Relaxed point defects in AlHf4N3 (P63/mmc)

Each is one defect in a periodic cell, named by the atoms that it adds and removes. Nearby atoms may have rearranged, and its site needn't be the most stable one. Unless it was free, the lattice is the bulk crystal's, which may come from another functional.

One interstitial S atom (Al14Hf56N42S), relaxed in r2SCAN with the lattice free:
113
Lattice="6.3881 5.5323 0 1.597 -8.2984 0 0 0 -24.8718" pbc="T T T"
N 3.197 -5.536 -24.835
N 1.596 -2.768 -24.835
N 4.793 -2.765 -24.835
N 0.001 -0.001 -24.838
N 3.197 0 -24.838
N 6.387 -0.001 -24.838
N 4.792 2.763 -24.838
Hf 1.598 -6.457 -23.485
Hf 3.195 -3.69 -23.482
Hf 6.391 -3.689 -23.485
Hf 1.597 -0.922 -23.485
Hf 4.79 -0.923 -23.482
Hf 3.196 1.844 -23.482
Hf 6.39 1.841 -23.482
N 1.6 -4.612 -22.247
N 4.792 -4.61 -22.247
N 3.194 -1.846 -22.247
N 6.387 -1.847 -22.249
N 1.598 0.923 -22.249
N 4.792 0.921 -22.247
N 6.391 3.686 -22.249
Hf 3.194 -5.535 -20.936
Hf 1.598 -2.766 -20.936
Hf 4.794 -2.768 -20.936
Hf 0.001 -0.001 -20.941
Hf 3.195 -0.002 -20.94
Hf 6.39 -0.001 -20.94
Hf 4.791 2.765 -20.94
Al 1.595 -6.459 -18.66
Al 3.195 -3.69 -18.66
Al 6.393 -3.691 -18.66
Al 1.597 -0.919 -18.66
Al 4.793 -0.924 -18.66
Al 3.195 1.842 -18.66
Al 6.389 1.843 -18.66
Hf 3.194 -5.535 -16.383
Hf 1.598 -2.766 -16.383
Hf 4.794 -2.768 -16.383
Hf 0.001 -0.001 -16.378
Hf 3.195 -0.002 -16.379
Hf 6.39 -0.001 -16.379
Hf 4.791 2.765 -16.379
N 1.6 -4.612 -15.072
N 4.792 -4.61 -15.072
N 3.194 -1.846 -15.072
N 6.387 -1.847 -15.071
N 1.598 0.923 -15.071
N 4.792 0.921 -15.072
N 6.391 3.686 -15.071
Hf 1.598 -6.457 -13.834
Hf 3.195 -3.69 -13.838
Hf 6.391 -3.689 -13.834
Hf 1.597 -0.922 -13.834
Hf 4.79 -0.923 -13.838
Hf 3.196 1.844 -13.838
Hf 6.39 1.841 -13.838
N 3.197 -5.536 -12.484
N 1.596 -2.768 -12.484
N 4.793 -2.765 -12.484
N 0.001 -0.001 -12.481
N 3.197 0 -12.481
N 6.387 -0.001 -12.481
N 4.792 2.763 -12.481
Hf 1.601 -4.61 -11.126
Hf 4.79 -4.61 -11.126
Hf 3.195 -1.849 -11.126
Hf 6.385 -1.841 -11.124
Hf 1.605 0.922 -11.124
Hf 4.792 0.921 -11.125
Hf 6.387 3.68 -11.124
N 1.596 -6.464 -9.892
N 3.195 -3.69 -9.899
N 6.397 -3.687 -9.892
N 1.592 -0.918 -9.892
N 4.799 -0.92 -9.897
N 3.194 1.835 -9.897
N 6.383 1.847 -9.897
Hf 3.207 -5.519 -8.591
Hf 1.605 -2.785 -8.591
Hf 4.774 -2.765 -8.591
Hf 0.001 -0.001 -8.578
Hf 3.222 -0.014 -8.563
Hf 6.387 0.028 -8.563
Hf 4.768 2.748 -8.563
Al 1.685 -4.697 -6.224
Al 4.823 -4.493 -6.224
Al 3.077 -1.878 -6.224
Al 5.949 -1.631 -6.224
S 0.001 -0.001 -6.224
Al 4.792 0.921 -6.224
Al 2.004 1.195 -6.224
Al 6.424 3.199 -6.224
Hf 3.207 -5.519 -3.856
Hf 1.605 -2.785 -3.856
Hf 4.774 -2.765 -3.856
Hf 0.001 -0.001 -3.869
Hf 3.222 -0.014 -3.884
Hf 6.387 0.028 -3.884
Hf 4.768 2.748 -3.884
N 1.596 -6.464 -2.555
N 6.397 -3.687 -2.555
N 1.592 -0.918 -2.555
N 4.799 -0.92 -2.55
N 3.194 1.835 -2.55
N 6.383 1.847 -2.55
N 3.195 -3.69 -2.549
Hf 1.601 -4.61 -1.321
Hf 4.79 -4.61 -1.321
Hf 3.195 -1.849 -1.321
Hf 6.385 -1.841 -1.324
Hf 1.605 0.922 -1.324
Hf 4.792 0.921 -1.323
Hf 6.387 3.68 -1.324
